Relaxed surfaces of SiO2 (P6222)

Miller indices refer to the conventional cell with roughly a = 5.0 Å, c = 5.5 Å. A slab's termination, or an adsorbate's site, needn't be the most stable one. Unless it was free, the lattice is the bulk crystal's, which may come from another functional.

A (11-20) slab (60 O and 30 Si atoms), relaxed in r2SCAN:
90
Lattice="8.7637 0 0 0 11.0805 0 0 0 26.3694" pbc="T T F"
O 0.132 1.288 7.057
O 8.633 4.253 7.058
O 0.131 6.828 7.058
O 8.632 9.793 7.057
Si 0.002 2.77 7.725
Si 8.762 8.31 7.725
Si 0 0 8.056
Si 0 5.54 8.057
O 7.303 2.709 8.467
O 1.467 2.832 8.462
O 7.297 8.249 8.462
O 1.461 8.371 8.467
O 7.554 0.272 9.12
O 1.209 5.267 9.122
O 7.555 5.814 9.122
O 1.209 10.808 9.12
Si 6.734 1.617 9.532
Si 2.031 3.922 9.531
Si 6.732 7.159 9.531
Si 2.03 9.463 9.532
O 5.198 1.082 9.551
O 3.567 4.458 9.553
O 5.197 6.623 9.553
O 3.566 9.999 9.551
Si 4.382 0 10.465
Si 4.382 5.54 10.467
O 6.994 2.418 10.918
O 1.768 3.119 10.915
O 6.996 7.962 10.915
O 1.769 8.662 10.918
O 3.365 0.907 11.361
O 5.401 4.635 11.362
O 3.363 6.446 11.362
O 5.399 10.173 11.361
Si 2.216 1.918 11.923
Si 6.548 3.621 11.923
Si 2.215 7.459 11.923
Si 6.548 9.162 11.923
O 0.942 0.977 12.289
O 7.824 4.561 12.287
O 0.94 6.52 12.287
O 7.822 10.103 12.289
Si 0 0 13.186
O 2.777 2.77 13.185
O 5.984 2.77 13.185
Si 0 5.54 13.184
O 2.779 8.31 13.185
O 5.986 8.31 13.185
O 7.824 0.98 14.082
O 0.942 4.563 14.081
O 7.822 6.517 14.081
O 0.94 10.101 14.082
Si 6.548 1.919 14.446
Si 2.216 3.622 14.447
Si 6.548 7.458 14.447
Si 2.215 9.162 14.446
O 5.401 0.906 15.008
O 3.365 4.633 15.008
O 5.399 6.447 15.008
O 3.363 10.175 15.008
O 1.768 2.422 15.454
O 6.994 3.122 15.452
O 1.769 7.959 15.452
O 6.996 8.659 15.454
Si 4.382 0 15.903
Si 4.382 5.54 15.904
O 3.567 1.083 16.817
Si 2.031 1.618 16.838
Si 6.734 3.923 16.837
O 5.198 4.458 16.818
O 3.566 6.622 16.818
Si 2.03 7.158 16.837
Si 6.732 9.462 16.838
O 5.197 9.998 16.817
O 1.209 0.274 17.248
O 7.554 5.268 17.249
O 1.209 5.812 17.249
O 7.555 10.807 17.248
O 1.467 2.708 17.908
O 7.303 2.831 17.903
O 1.461 8.249 17.903
O 7.297 8.372 17.908
Si 0 0 18.312
Si 0 5.54 18.313
Si 0.002 2.77 18.645
Si 8.762 8.31 18.645
O 8.633 1.287 19.312
O 0.132 4.253 19.312
O 8.632 6.828 19.312
O 0.131 9.793 19.312

A (11-20) slab (30 O and 15 Si atoms), relaxed in r2SCAN with the first 16 atoms held:
45
Lattice="5.5402 0 0 0 8.7637 0 0 0 25.4202" pbc="T T F"
Si 0 0 10.971
O 2.77 2.557 10.971
O 2.77 6.207 10.971
O 0.923 0.913 11.92
O 4.617 7.851 11.92
Si 1.847 2.191 12.236
Si 3.693 6.573 12.236
O 0.923 3.469 12.551
O 4.617 5.295 12.551
O 2.77 1.825 13.5
Si 0 4.382 13.5
O 2.77 6.938 13.5
O 4.617 3.469 14.45
O 0.923 5.295 14.45
Si 3.693 2.191 14.765
Si 1.847 6.573 14.765
O 1.234 0.923 6.326
O 4.306 7.841 6.326
Si 1.617 1.98 7.33
Si 3.924 6.783 7.33
O 0.907 3.417 7.51
O 4.633 5.347 7.51
O 2.761 1.849 8.439
Si 0 4.382 8.437
O 2.78 6.915 8.439
O 4.603 3.48 9.379
O 0.938 5.284 9.379
Si 3.692 2.198 9.709
Si 1.849 6.566 9.709
O 4.63 0.921 10.005
O 0.91 7.842 10.005
O 4.664 0.97 15.201
O 0.876 7.794 15.201
O 2.659 2.583 15.924
O 2.882 6.181 15.924
Si 0 0 16.178
O 1.055 0.834 17.092
O 4.486 7.93 17.092
Si 2.034 2.117 17.345
Si 3.506 6.647 17.345
O 0.877 3.344 17.556
O 4.663 5.42 17.556
Si 0 4.382 18.291
O 3.121 2.145 18.487
O 2.419 6.619 18.487
